Relaxed point defects in SrY2O4 (Pnma)

Each is one defect in a periodic cell, named by the atoms that it adds and removes. Nearby atoms may have rearranged, and its site needn't be the most stable one. Unless it was free, the lattice is the bulk crystal's, which may come from another functional.

B in place of one O atom (BO47Sr12Y24, charge -3), loosely relaxed in r2SCAN:
84
Lattice="10.0724 0 0 0 10.2278 0 0 0 11.9203" pbc="T T T"
O 1.205 2.635 0.317
O 1.268 5.964 0.267
O 1.205 9.295 0.318
O 4.311 2.586 0.947
O 4.265 5.965 0.939
O 4.311 9.343 0.948
Y 5.847 0.851 1.309
Y 9.275 2.554 1.319
Y 5.815 4.264 1.325
Y 9.302 5.965 1.303
Y 5.814 7.665 1.326
Y 9.277 9.375 1.319
Sr 2.516 0.85 1.567
Sr 2.493 4.258 1.784
Sr 2.492 7.672 1.783
O 7.149 2.576 2.126
O 7.171 5.964 2.126
O 7.15 9.353 2.125
O 9.916 0.851 2.582
O 9.881 4.271 2.615
O 9.882 7.658 2.614
O 4.924 0.851 3.393
O 4.87 4.263 3.381
O 4.871 7.666 3.382
O 2.119 2.575 3.883
O 2.118 5.965 3.866
O 2.119 9.353 3.883
Sr 7.472 0.85 4.248
Sr 7.533 4.26 4.152
Sr 7.532 7.668 4.152
Y 0.774 0.85 4.578
Y 4.263 2.548 4.633
Y 0.763 4.26 4.627
Y 4.254 5.964 4.639
Y 0.763 7.669 4.627
Y 4.262 9.38 4.633
O 9.298 2.564 5.02
O 9.321 5.964 5.04
O 9.298 9.365 5.02
O 6.316 5.964 5.649
O 6.277 2.557 5.718
O 6.276 9.372 5.718
O 3.756 0.851 6.147
O 3.793 4.28 6.177
O 3.792 7.649 6.176
O 0.679 0.85 6.833
O 0.737 4.256 6.869
O 0.736 7.672 6.87
Y 5.851 4.275 7.231
Y 5.851 7.654 7.232
Y 9.236 2.546 7.293
Y 9.336 5.963 7.299
Y 9.236 9.382 7.293
Y 5.645 0.851 7.457
Sr 2.478 2.555 7.677
Sr 2.477 9.377 7.679
Sr 2.586 5.965 7.785
O 7.883 0.85 7.972
O 7.964 4.306 7.969
O 7.964 7.622 7.967
O 5.221 5.964 8.504
O 5.448 2.688 8.615
O 5.447 9.241 8.615
O 10.015 2.592 9.38
O 0.16 5.965 9.362
O 10.016 9.335 9.378
B 2.916 0.851 9.685
O 2.924 4.379 9.798
O 2.924 7.549 9.798
Sr 7.633 5.965 10.135
Sr 7.559 2.576 10.157
Sr 7.559 9.355 10.156
Y 4.257 2.541 10.538
Y 4.256 9.388 10.539
Y 0.778 0.85 10.554
Y 0.826 4.221 10.595
Y 4.332 5.965 10.579
Y 0.826 7.708 10.595
O 5.906 0.85 11.035
O 5.898 4.347 11.041
O 5.898 7.582 11.041
O 8.826 4.281 11.711
O 8.827 7.648 11.71
O 8.736 0.85 11.792

B in place of one O atom (BO47Sr12Y24, charge +1, atomic moments summing to 1.1 μB), loosely relaxed in r2SCAN:
84
Lattice="10.0724 0 0 0 10.2278 0 0 0 11.9203" pbc="T T T"
O 1.291 5.937 0.231
O 1.242 9.288 0.251
O 1.347 2.569 0.491
O 3.807 2.609 0.737
O 4.298 5.983 0.868
O 4.298 9.327 0.904
Y 5.786 0.792 1.305
Y 9.263 2.537 1.346
Y 5.786 4.308 1.314
Y 9.302 5.933 1.264
Y 5.827 7.662 1.294
Y 9.294 9.343 1.29
Sr 2.506 7.63 1.744
Sr 2.462 0.664 1.944
Sr 2.47 4.357 1.916
O 7.098 2.541 2.003
O 7.145 5.913 2.017
O 7.138 9.407 2.023
O 9.876 0.816 2.597
O 9.843 4.249 2.608
O 9.862 7.637 2.571
O 4.784 0.852 3.278
O 4.79 4.24 3.286
O 4.912 7.651 3.342
O 2.103 2.543 3.928
O 2.119 5.959 3.879
O 2.123 9.324 3.901
Sr 7.556 4.249 4.143
Sr 7.557 0.836 4.15
Sr 7.537 7.649 4.152
Y 0.758 0.836 4.648
Y 4.258 2.544 4.61
Y 0.753 4.24 4.64
Y 4.267 5.964 4.621
Y 0.75 7.646 4.601
Y 4.28 9.347 4.609
O 9.308 5.94 5.048
O 9.309 9.359 5.04
O 9.311 2.534 5.052
O 6.314 2.545 5.634
O 6.319 5.957 5.669
O 6.318 9.369 5.665
O 3.793 0.82 6.124
O 3.8 4.273 6.139
O 3.822 7.655 6.161
O 0.771 0.836 6.877
O 0.769 4.24 6.875
O 0.765 7.65 6.859
Y 5.845 0.827 7.202
Y 5.862 4.274 7.196
Y 9.321 2.533 7.311
Y 9.32 5.95 7.292
Y 5.848 7.674 7.256
Y 9.321 9.358 7.29
Sr 2.567 2.574 7.606
Sr 2.566 9.316 7.634
Sr 2.566 5.959 7.693
O 7.958 0.838 8.029
O 7.968 4.236 8.028
O 7.971 7.664 8.042
O 5.13 2.549 8.339
O 5.301 5.965 8.519
O 5.197 9.39 8.513
O 0.192 5.913 9.336
O 0.176 9.361 9.342
O 0.166 2.521 9.392
O 2.992 4.409 9.632
O 2.936 7.703 9.827
Sr 7.613 5.948 10.098
Sr 7.602 9.377 10.106
Sr 7.726 2.549 10.163
Y 4.431 2.669 10.355
Y 4.289 6.014 10.521
Y 0.863 0.788 10.605
Y 0.92 4.24 10.564
Y 0.794 7.639 10.579
Y 4.269 9.401 10.577
O 5.79 0.909 10.977
O 5.843 4.265 10.992
O 5.791 7.733 10.957
O 8.896 0.854 11.663
O 8.901 4.206 11.664
O 8.802 7.642 11.653
B 2.619 2.231 11.829

B in place of one O atom (BO47Sr12Y24, charge +3), loosely relaxed in r2SCAN:
84
Lattice="10.0724 0 0 0 10.2278 0 0 0 11.9203" pbc="T T T"
O 1.265 5.969 0.078
O 1.306 2.631 0.194
O 1.308 9.305 0.192
O 4.293 2.549 0.937
O 4.257 5.968 0.933
O 4.294 9.386 0.937
Y 5.848 0.854 1.319
Y 9.296 2.584 1.309
Y 5.797 4.264 1.329
Y 9.294 5.968 1.278
Y 5.797 7.672 1.33
Y 9.297 9.35 1.306
Sr 2.502 4.269 1.784
Sr 2.502 7.668 1.784
Sr 2.636 0.853 1.855
O 7.19 5.968 2.038
O 7.192 2.563 2.062
O 7.193 9.373 2.063
O 0.005 0.853 2.469
O 9.972 4.287 2.535
O 9.973 7.648 2.534
O 4.929 0.854 3.418
O 4.939 4.256 3.415
O 4.938 7.677 3.414
O 2.174 2.555 3.874
O 2.143 5.966 3.89
O 2.171 9.38 3.878
Sr 7.476 0.854 4.139
Sr 7.51 4.294 4.123
Sr 7.51 7.641 4.124
Y 0.772 0.855 4.458
Y 0.793 4.275 4.604
Y 4.274 5.967 4.647
Y 0.794 7.658 4.602
Y 4.278 2.569 4.66
Y 4.284 9.364 4.66
O 9.341 2.498 4.929
O 9.34 9.436 4.934
O 9.331 5.967 5.034
O 6.312 5.967 5.747
O 6.447 2.573 5.807
O 6.432 9.363 5.799
O 3.73 0.855 6.223
O 3.765 4.253 6.204
O 3.764 7.68 6.205
O 0.639 4.175 6.867
O 0.643 7.758 6.866
Y 8.975 2.656 7.057
Y 8.985 9.274 7.064
Y 5.773 0.854 7.31
Y 5.788 4.286 7.302
Y 9.292 5.965 7.289
Y 5.789 7.649 7.3
Sr 2.584 2.619 7.726
Sr 2.53 5.966 7.73
Sr 2.586 9.316 7.728
O 7.93 0.85 8.031
O 7.929 4.285 8.115
O 7.93 7.649 8.113
B 0.21 0.854 8.363
O 5.179 2.564 8.548
O 5.179 9.371 8.548
O 5.141 5.968 8.551
O 0.202 2.077 9.066
O 0.212 9.857 9.064
O 0.227 5.968 9.278
O 2.876 4.237 9.781
O 2.877 7.698 9.781
O 2.923 0.856 9.87
Sr 7.536 5.966 10.146
Sr 7.54 2.542 10.154
Sr 7.539 9.392 10.151
Y 4.26 2.564 10.595
Y 0.791 4.294 10.572
Y 4.233 5.968 10.59
Y 0.791 7.645 10.569
Y 4.258 9.373 10.594
Y 0.945 0.854 10.905
O 5.811 0.854 10.998
O 5.773 4.271 11.002
O 5.772 7.665 11.002
O 8.855 4.228 11.613
O 8.855 7.707 11.61
O 8.873 0.854 11.679

B in place of one O atom (BO47Sr12Y24, atomic moments summing to 0.6 μB), relaxed in r2SCAN:
84
Lattice="10.0724 0 0 0 10.2278 0 0 0 11.9203" pbc="T T T"
O 1.256 2.556 0.223
O 1.252 5.967 0.232
O 1.256 9.377 0.221
O 4.282 2.552 0.93
O 4.277 5.966 0.928
O 4.282 9.38 0.93
Y 5.823 0.852 1.348
Y 9.292 2.563 1.307
Y 5.809 4.262 1.337
Y 9.297 5.966 1.322
Y 5.808 7.67 1.336
Y 9.292 9.368 1.307
Sr 2.489 0.852 1.75
Sr 2.479 4.259 1.778
Sr 2.478 7.673 1.777
O 7.165 2.558 2.079
O 7.161 5.966 2.081
O 7.165 9.374 2.079
O 9.925 0.852 2.572
O 9.927 4.26 2.571
O 9.929 7.671 2.57
O 4.914 0.852 3.403
O 4.891 4.254 3.384
O 4.89 7.678 3.384
O 2.128 2.556 3.825
O 2.128 9.376 3.824
O 2.129 5.965 3.871
Sr 7.503 0.851 4.19
Sr 7.522 4.263 4.155
Sr 7.521 7.667 4.154
Y 0.748 0.851 4.556
Y 4.236 2.554 4.639
Y 0.78 4.258 4.626
Y 4.258 5.966 4.628
Y 0.78 7.673 4.625
Y 4.236 9.377 4.639
O 9.29 2.57 5.01
O 9.3 5.965 5.019
O 9.286 9.359 5.006
O 6.296 2.564 5.733
O 6.302 5.966 5.719
O 6.297 9.367 5.734
O 3.753 0.852 6.2
O 3.771 4.276 6.181
O 3.771 7.655 6.181
O 0.735 4.333 6.878
O 0.734 7.595 6.877
B 0.96 0.85 7.027
Y 9.236 9.276 7.249
Y 5.809 0.852 7.277
Y 9.239 2.653 7.254
Y 5.816 4.274 7.266
Y 9.288 5.965 7.288
Y 5.815 7.658 7.267
Sr 2.521 5.966 7.733
Sr 2.654 2.703 7.811
Sr 2.652 9.229 7.81
O 7.972 0.851 7.985
O 7.914 4.302 8.066
O 7.914 7.629 8.066
O 5.213 2.564 8.55
O 5.143 5.965 8.524
O 5.212 9.367 8.549
O 0.099 2.556 9.332
O 0.107 9.38 9.323
O 0.136 5.966 9.352
O 2.934 0.853 9.907
O 2.905 4.265 9.867
O 2.905 7.667 9.867
Sr 7.589 2.555 10.126
Sr 7.583 5.966 10.145
Sr 7.59 9.378 10.125
Y 0.777 0.853 10.571
Y 4.28 2.553 10.611
Y 0.763 4.261 10.606
Y 4.26 5.966 10.592
Y 0.763 7.672 10.604
Y 4.279 9.38 10.61
O 5.81 0.852 11.01
O 5.795 4.266 11.005
O 5.794 7.666 11.004
O 8.811 0.852 11.681
O 8.8 4.259 11.69
O 8.801 7.675 11.687

B in place of one O atom (BO47Sr12Y24, charge +2, atomic moments summing to 0.6 μB), loosely relaxed in r2SCAN:
84
Lattice="10.0724 0 0 0 10.2278 0 0 0 11.9203" pbc="T T T"
O 1.252 5.968 0.075
O 1.289 2.616 0.181
O 1.29 9.319 0.181
O 4.253 5.968 0.936
O 4.284 2.557 0.951
O 4.284 9.378 0.951
Y 5.836 0.853 1.337
Y 9.298 2.574 1.298
Y 5.799 4.266 1.337
Y 9.297 5.967 1.274
Y 5.799 7.669 1.337
Y 9.298 9.362 1.298
Sr 2.589 0.853 1.826
Sr 2.49 4.268 1.778
Sr 2.49 7.667 1.778
O 7.19 5.968 2.037
O 7.19 2.561 2.063
O 7.191 9.374 2.064
O 10.049 0.854 2.506
O 9.965 4.281 2.532
O 9.966 7.655 2.531
O 4.926 0.854 3.411
O 4.942 4.261 3.411
O 4.94 7.674 3.411
O 2.156 2.557 3.868
O 2.136 5.967 3.884
O 2.156 9.377 3.869
Sr 7.509 4.282 4.138
Sr 7.509 7.652 4.139
Sr 7.485 0.853 4.155
Y 0.776 0.854 4.517
Y 0.783 4.27 4.611
Y 4.27 5.967 4.645
Y 0.783 7.664 4.611
Y 4.274 2.566 4.656
Y 4.274 9.368 4.655
O 9.337 2.5 4.97
O 9.317 5.967 5.017
O 9.336 9.434 4.969
O 6.322 5.968 5.748
O 6.395 2.571 5.78
O 6.393 9.364 5.78
O 3.731 0.853 6.182
O 3.771 4.267 6.19
O 3.771 7.668 6.189
O 0.652 4.214 6.864
O 0.652 7.72 6.863
Y 9.032 2.605 7.131
Y 9.033 9.329 7.131
Y 5.749 0.854 7.303
Y 5.795 4.28 7.297
Y 9.275 5.967 7.276
Y 5.794 7.655 7.297
Sr 2.599 2.612 7.748
Sr 2.524 5.967 7.724
Sr 2.598 9.321 7.748
O 7.818 0.853 8.083
O 7.923 4.275 8.131
O 7.922 7.66 8.13
B 0.496 0.853 8.208
O 5.147 5.967 8.547
O 5.157 2.571 8.552
O 5.157 9.364 8.552
O 0.284 2.101 8.99
O 0.284 9.832 8.99
O 0.206 5.967 9.278
O 2.883 4.255 9.811
O 2.883 7.68 9.811
O 2.964 0.854 9.97
Sr 7.519 2.533 10.135
Sr 7.543 5.968 10.141
Sr 7.52 9.404 10.135
Y 0.781 4.278 10.548
Y 0.781 7.658 10.547
Y 4.255 2.566 10.613
Y 4.238 5.968 10.589
Y 4.255 9.369 10.613
Y 0.914 0.854 10.81
O 5.808 0.854 11.018
O 5.779 4.273 11.013
O 5.78 7.662 11.012
O 8.853 4.228 11.612
O 8.853 7.707 11.612
O 8.869 0.854 11.67

B in place of one O atom (BO47Sr12Y24, charge -2, atomic moments summing to 0.7 μB), loosely relaxed in r2SCAN:
84
Lattice="10.0724 0 0 0 10.2278 0 0 0 11.9203" pbc="T T T"
O 1.28 2.581 0.198
O 1.273 5.967 0.219
O 1.281 9.354 0.197
O 4.272 2.624 0.839
O 4.273 9.31 0.839
O 4.251 5.967 0.922
Y 5.966 0.852 1.267
Y 9.339 2.565 1.303
Y 5.775 4.251 1.345
Y 9.278 5.967 1.285
Y 5.775 7.682 1.345
Y 9.34 9.37 1.302
Sr 2.61 0.853 1.786
Sr 2.489 4.254 1.801
Sr 2.491 7.681 1.801
O 7.228 2.627 1.954
O 7.229 9.306 1.951
O 7.163 5.967 2.061
O 9.941 4.281 2.543
O 9.94 7.654 2.543
O 9.946 0.854 2.559
B 4.902 0.853 3.37
O 4.889 4.306 3.413
O 4.886 7.628 3.411
O 2.064 2.635 3.918
O 2.108 5.967 3.893
O 2.062 9.301 3.917
Sr 7.511 0.855 4.243
Sr 7.465 4.254 4.171
Sr 7.465 7.685 4.172
Y 0.794 0.855 4.596
Y 0.725 4.274 4.621
Y 0.726 7.661 4.62
Y 4.226 2.548 4.693
Y 4.223 5.967 4.696
Y 4.226 9.387 4.692
O 9.299 2.581 5.026
O 9.249 5.967 5.035
O 9.297 9.354 5.026
O 6.292 5.967 5.743
O 6.366 2.625 5.82
O 6.365 9.309 5.821
O 3.747 4.31 6.306
O 3.747 7.626 6.306
O 3.699 0.853 6.365
O 0.696 0.853 6.854
O 0.711 4.268 6.873
O 0.711 7.667 6.873
Y 5.787 0.854 7.256
Y 9.261 2.559 7.275
Y 5.808 4.266 7.304
Y 9.272 5.968 7.295
Y 5.807 7.669 7.304
Y 9.26 9.375 7.275
Sr 2.519 2.563 7.746
Sr 2.518 9.371 7.747
Sr 2.513 5.967 7.766
O 7.938 0.854 8.057
O 7.951 4.273 8.097
O 7.951 7.662 8.098
O 5.206 2.562 8.549
O 5.207 9.372 8.55
O 5.257 5.967 8.608
O 0.166 2.551 9.318
O 0.198 5.967 9.307
O 0.165 9.383 9.318
O 2.897 0.854 9.829
O 2.916 4.275 9.816
O 2.916 7.66 9.816
Sr 7.575 2.565 10.135
Sr 7.563 5.967 10.137
Sr 7.575 9.37 10.136
Y 0.787 0.853 10.602
Y 4.259 2.559 10.567
Y 0.788 4.264 10.587
Y 4.267 5.967 10.597
Y 0.788 7.671 10.587
Y 4.259 9.375 10.567
O 5.779 0.854 10.911
O 5.811 4.274 11
O 5.811 7.66 11
O 8.842 4.272 11.643
O 8.843 7.662 11.643
O 8.817 0.854 11.669

B in place of one O atom (BO95Sr24Y48, charge -1, atomic moments summing to 1.3 μB), relaxed in r2SCAN:
168
Lattice="-10.0724 -10.2278 0 10.0724 -10.2278 0 -10.0724 0 11.9203" pbc="T T T"
O 1.263 -17.902 0.225
O 1.259 -14.5 0.238
O -8.81 -11.077 0.225
O 1.257 -11.081 0.215
O 1.257 -7.67 0.215
O 1.259 -4.251 0.238
O -5.792 -14.487 0.915
O 4.28 -14.492 0.915
O -5.785 -11.079 0.905
O 4.279 -11.082 0.922
O -5.785 -7.672 0.905
O 4.279 -7.67 0.922
Y -0.783 -17.893 1.311
Y -4.264 -16.191 1.333
Y -0.778 -14.492 1.321
Y -4.26 -12.782 1.324
Y 5.808 -12.788 1.333
Y -0.775 -11.077 1.29
Y -4.254 -9.376 1.319
Y 5.812 -9.376 1.341
Y -0.775 -7.674 1.29
Y -4.259 -5.97 1.324
Y -0.778 -4.26 1.321
Y -0.783 -0.858 1.311
Sr 2.47 -9.375 1.735
Sr 2.484 -16.202 1.788
Sr -7.588 -12.777 1.788
Sr 2.485 -12.786 1.772
Sr -7.575 -9.375 1.762
Sr 2.485 -5.965 1.771
O -2.913 -17.896 2.074
O -2.911 -14.49 2.08
O -2.903 -11.079 2.07
O 7.159 -11.084 2.074
O -2.903 -7.673 2.07
O -2.911 -4.261 2.08
O -10.246 -9.376 2.542
O -0.145 -16.193 2.573
O -0.145 -12.778 2.563
O -0.149 -9.376 2.559
O -0.145 -5.974 2.563
O -0.145 -2.559 2.573
O -5.191 -16.193 3.375
O -5.173 -12.781 3.374
O -5.167 -9.376 3.368
O 4.893 -9.376 3.383
O -5.173 -5.971 3.373
O -5.191 -2.558 3.375
O -7.926 -11.087 3.789
O -7.926 -7.664 3.789
O -7.945 -14.485 3.868
O 2.127 -14.495 3.868
O 2.127 -11.083 3.858
O 2.127 -7.669 3.858
Sr -2.543 -16.187 4.166
Sr -2.546 -12.779 4.161
Sr -12.614 -9.376 4.183
Sr -2.547 -9.376 4.161
Sr -2.546 -5.972 4.161
Sr -2.543 -2.564 4.165
Y -5.818 -17.898 4.633
Y -5.815 -14.482 4.629
Y -9.29 -12.756 4.641
Y 0.771 -12.793 4.612
Y -5.821 -11.07 4.632
Y 4.254 -11.081 4.633
Y -9.299 -9.375 4.568
Y 0.776 -9.375 4.603
Y -5.821 -7.681 4.632
Y -9.29 -5.995 4.641
Y 0.771 -5.958 4.612
Y -5.815 -4.27 4.629
O -0.763 -14.476 5.021
O -10.875 -11.117 4.995
O -0.755 -11.074 5.023
O -0.755 -7.676 5.023
O -10.875 -7.634 4.996
O -0.763 -4.275 5.021
O -3.783 -17.892 5.723
O -3.773 -14.487 5.715
O -13.855 -11.088 5.723
O -3.756 -11.089 5.714
O -3.756 -7.662 5.714
O -3.773 -4.265 5.715
O -6.315 -16.193 6.182
O -6.294 -12.794 6.172
O -6.217 -9.375 6.171
O 3.758 -9.375 6.183
O -6.294 -5.956 6.172
O -6.315 -2.557 6.182
O -9.319 -16.218 6.87
O -9.328 -12.891 6.888
O 0.753 -12.761 6.87
B -9.149 -9.376 6.947
O 0.757 -9.375 6.865
O -9.329 -5.86 6.888
Y -4.271 -16.186 7.27
Y -10.857 -14.512 7.287
Y -0.784 -14.467 7.287
Y -4.247 -12.786 7.261
Y -10.871 -11.132 7.27
Y -0.775 -11.073 7.281
Y -14.331 -9.375 7.269
Y -4.251 -9.375 7.268
Y -0.775 -7.678 7.281
Y -10.871 -7.619 7.27
Y -4.247 -5.965 7.261
Y -4.271 -2.564 7.27
Sr -7.533 -17.908 7.734
Sr -7.546 -14.524 7.732
Sr 2.539 -11.071 7.734
Sr -7.546 -4.227 7.732
Sr -7.442 -11.195 7.773
Sr -7.442 -7.556 7.773
O -2.135 -12.757 8.045
O -12.223 -9.375 8.033
O -2.119 -9.375 8.039
O -2.135 -5.993 8.045
O -12.238 -12.855 8.056
O -12.239 -5.896 8.056
O -4.903 -17.896 8.523
O -4.913 -14.478 8.523
O -14.975 -11.083 8.523
O -4.856 -11.085 8.547
O -4.856 -7.665 8.548
O -4.913 -4.272 8.523
O -9.922 -17.901 9.332
O -9.939 -14.51 9.349
O 0.151 -11.076 9.332
O -9.939 -4.24 9.348
O -10.038 -11.136 9.387
O -10.038 -7.614 9.387
O -7.172 -16.197 9.826
O -17.244 -9.375 9.826
O -7.172 -2.554 9.826
O -7.174 -12.793 9.861
O -7.153 -9.375 9.897
O -7.174 -5.958 9.86
Sr -12.565 -14.492 10.132
Sr -12.561 -11.085 10.116
Sr -2.496 -11.08 10.123
Sr -12.561 -7.666 10.117
Sr -2.496 -7.672 10.123
Sr -12.565 -4.259 10.132
Y -9.326 -9.375 10.508
Y -9.303 -19.603 10.596
Y -9.301 -16.201 10.602
Y -5.816 -14.489 10.577
Y -9.315 -12.797 10.606
Y -15.885 -11.079 10.572
Y -5.81 -11.076 10.596
Y -15.885 -7.672 10.572
Y -5.81 -7.674 10.596
Y -9.315 -5.954 10.606
Y -5.817 -4.262 10.577
Y -9.3 -2.55 10.602
O -14.362 -12.786 10.987
O -4.284 -12.789 11.001
O -14.361 -9.375 10.983
O -4.28 -9.376 11.008
O -14.362 -5.965 10.987
O -4.284 -5.962 11.001
O -11.344 -16.198 11.681
O -11.357 -12.802 11.696
O -11.35 -9.376 11.672
O -1.27 -9.376 11.67
O -11.357 -5.949 11.696
O -11.344 -2.553 11.681
